Relaxed surfaces of Ta7C6N2Li2 (P-3m1)

Miller indices refer to the conventional cell with roughly a = 3.1 Å, c = 21.4 Å. A slab's termination, or an adsorbate's site, needn't be the most stable one. Unless it was free, the lattice is the bulk crystal's, which may come from another functional.

A (0001) slab (6 C, 2 Li, 2 N and 7 Ta atoms), relaxed in r2SCAN:
17
Lattice="3.1325 0 0 -1.5663 2.7128 0 0 0 34.6375" pbc="T T F"
Li 1.566 0.904 7.4
N 0 1.809 8.271
Ta 0 0 9.55
C 0 1.809 10.875
Ta 1.566 0.904 12.092
C 0 0 13.425
Ta 0 1.809 14.746
C 1.566 0.904 16.023
Ta 0 0 17.319
C 0 1.809 18.614
Ta 1.566 0.904 19.891
C 0 0 21.213
Ta 0 1.809 22.546
C 1.566 0.904 23.762
Ta 0 0 25.088
N 1.566 0.904 26.367
Li 0 1.809 27.237

A (01-13) slab (30 C, 10 Li, 10 N and 35 Ta atoms), relaxed in r2SCAN:
85
Lattice="3.1325 0 0 -1.5663 22.6466 0 0 0 29.574" pbc="T T F"
Ta 0 12.64 7.798
C 1.566 14.107 7.79
Ta 0 15.573 8.397
C 1.566 17.109 8.585
N 1.566 11.581 8.809
Ta 0 18.593 9.119
C 1.566 20.145 9.262
Li 1.566 9.459 9.434
Ta 0 21.618 9.841
C 0 0.537 10.001
Li 0 11.102 10.008
Ta 1.566 13.461 10.084
C 0 15.056 10.385
Ta 1.566 2.008 10.578
N 0 9.131 10.738
C 0 3.593 10.752
Ta 1.566 16.521 10.876
C 0 18.065 11.132
Ta 1.566 5.048 11.322
N 0 12.589 11.367
C 0 6.577 11.548
Ta 1.566 19.609 11.529
Ta 1.566 8.231 11.874
C 0 21.122 11.885
Li 0 10.522 12.135
Ta 1.566 22.639 12.261
Li 1.566 12.142 12.48
C 1.566 1.503 12.624
Ta 0 14.449 12.559
Ta 0 3.002 12.987
C 1.566 16.022 12.95
N 1.566 10.038 13.199
Ta 0 17.547 13.303
C 1.566 4.578 13.356
Ta 0 6.187 13.717
C 1.566 19.043 13.709
N 1.566 13.569 13.853
C 1.566 7.604 14.123
Ta 0 20.567 14.052
C 1.566 22.094 14.418
Ta 0 9.145 14.49
Li 1.566 11.459 14.609
Ta 1.566 0.975 14.787
Li 0 13.138 14.965
Ta 1.566 15.452 15.084
C 0 2.503 15.156
Ta 1.566 4.029 15.522
C 0 16.992 15.451
N 0 11.027 15.721
C 0 5.553 15.865
Ta 1.566 18.409 15.857
C 0 20.018 16.217
Ta 1.566 7.05 16.271
N 0 14.558 16.375
C 0 8.575 16.624
Ta 1.566 21.594 16.587
C 1.566 0.446 16.95
Ta 1.566 10.148 17.015
Li 0 12.454 17.094
Ta 0 1.957 17.313
Li 1.566 14.075 17.439
C 1.566 3.475 17.689
Ta 0 16.365 17.7
Ta 0 4.987 18.045
C 1.566 18.02 18.026
N 1.566 12.008 18.207
Ta 0 19.549 18.252
C 1.566 6.532 18.442
Ta 0 8.075 18.698
N 1.566 15.465 18.836
C 1.566 21.004 18.822
Ta 0 22.588 18.996
C 1.566 9.541 19.188
Ta 0 11.135 19.49
C 0 1.412 19.573
Li 1.566 13.495 19.566
Ta 1.566 2.979 19.733
Li 0 15.138 20.14
C 0 4.452 20.312
Ta 1.566 6.003 20.455
N 0 13.015 20.765
C 0 7.487 20.989
Ta 1.566 9.023 21.177
C 0 10.49 21.784
Ta 1.566 11.956 21.776

A (01-11) slab (24 C, 8 Li, 8 N and 28 Ta atoms), relaxed in r2SCAN:
68
Lattice="3.1325 0 0 -1.5663 21.3072 0 0 0 30.3022" pbc="T T F"
C 1.566 14.513 7.92
Ta 0 15.822 8.432
C 1.566 17.381 9.023
Ta 1.566 13.581 9.709
Ta 0 18.713 9.832
C 0 15.011 10.323
N 0 12.307 10.386
C 1.566 20.178 10.367
Li 0 10.152 10.546
Ta 1.566 16.338 11.082
Ta 1.566 0.179 11.247
Li 1.566 11.674 11.508
C 0 17.771 11.687
C 0 1.685 11.752
N 1.566 9.435 11.826
Ta 0 13.937 12.262
Ta 1.566 19.137 12.47
Ta 1.566 2.98 12.616
Ta 0 8.578 12.842
C 1.566 15.379 12.99
C 0 4.49 13.122
C 0 20.575 13.081
N 1.566 12.74 13.241
Li 1.566 10.691 13.487
Ta 1.566 5.857 13.849
Ta 0 16.748 13.778
Ta 0 0.604 13.866
Li 0 12.122 14.225
N 0 9.938 14.363
C 1.566 2.086 14.451
C 1.566 18.109 14.505
C 0 7.288 14.638
Ta 1.566 14.336 14.864
Ta 0 19.575 15.023
Ta 0 3.459 15.279
Ta 1.566 8.698 15.438
C 0 15.746 15.664
C 1.566 4.925 15.798
N 0 13.096 15.939
C 1.566 20.948 15.851
Li 0 10.913 16.077
Ta 1.566 1.123 16.436
Ta 0 6.286 16.525
Ta 1.566 17.177 16.454
Li 1.566 12.343 16.815
N 1.566 10.294 17.061
C 0 2.459 17.221
C 0 18.544 17.18
C 1.566 7.655 17.312
Ta 0 14.456 17.46
Ta 1.566 20.054 17.686
Ta 1.566 3.897 17.832
Ta 0 9.097 18.04
N 1.566 13.6 18.477
C 1.566 0.042 18.55
C 0 5.264 18.615
Li 1.566 11.361 18.795
Ta 0 1.548 19.055
Ta 1.566 6.696 19.22
Li 0 12.882 19.756
C 1.566 2.856 19.935
N 0 10.727 19.916
C 0 8.023 19.979
Ta 0 4.321 20.47
Ta 1.566 9.453 20.593
C 1.566 5.653 21.279
Ta 0 7.212 21.871
C 1.566 8.521 22.382

A (01-12) slab (24 C, 8 Li, 8 N and 28 Ta atoms), relaxed in r2SCAN with the first 37 atoms held:
68
Lattice="3.1325 0 0 0 21.8191 0 0 0 28.8865" pbc="T T F"
Ta 1.566 19.556 11.743
Li 1.566 12.035 11.807
C 1.566 4.445 11.888
Ta 0 14.301 12.159
C 0 21.013 12.303
Ta 0 5.96 12.433
N 1.566 9.892 12.357
C 1.566 15.809 12.705
Ta 1.566 0.675 12.856
C 1.566 7.36 13.007
Ta 0 17.208 13.28
C 0 2.156 13.41
N 1.566 13.276 13.355
Ta 0 8.867 13.554
C 1.566 18.724 13.824
Li 1.566 11.133 13.906
Ta 1.566 3.612 13.969
Li 0 12.71 14.434
Ta 0 20.231 14.371
C 0 5.119 14.516
Ta 1.566 14.976 14.786
C 1.566 21.687 14.93
N 0 10.567 14.985
Ta 1.566 6.635 15.06
C 0 16.483 15.333
Ta 0 1.349 15.484
C 0 8.034 15.635
Ta 1.566 17.882 15.907
C 1.566 2.83 16.037
N 0 13.951 15.983
Ta 1.566 9.542 16.181
Li 0 11.807 16.533
C 0 19.398 16.452
Ta 0 4.286 16.597
Ta 1.566 20.906 16.998
C 1.566 5.794 17.144
Li 1.566 13.385 17.062
C 1.566 14.422 7.794
Ta 0 15.772 8.141
C 1.566 17.409 8.554
Ta 0 18.836 9.207
C 1.566 20.372 9.578
Ta 1.566 13.687 9.69
C 0 15.196 10.115
Ta 0 21.756 10.34
N 0 12.572 10.554
C 1.566 1.509 10.714
Ta 1.566 16.616 10.69
Li 0 10.286 11.17
C 0 18.087 11.161
Ta 0 2.888 11.452
Ta 0 15.519 17.333
Ta 0 7.265 17.63
N 1.566 11.283 17.583
C 0 0.502 17.679
Ta 1.566 2.077 17.999
C 1.566 8.701 18.267
N 1.566 14.782 18.485
C 0 3.481 18.751
Ta 0 10.247 18.754
Ta 1.566 5.023 19.102
Li 1.566 12.555 19.125
C 0 6.425 19.808
Li 0 14.246 19.769
Ta 1.566 7.947 20.179
N 0 11.994 20.227
C 0 9.345 20.938
Ta 1.566 10.794 21.117
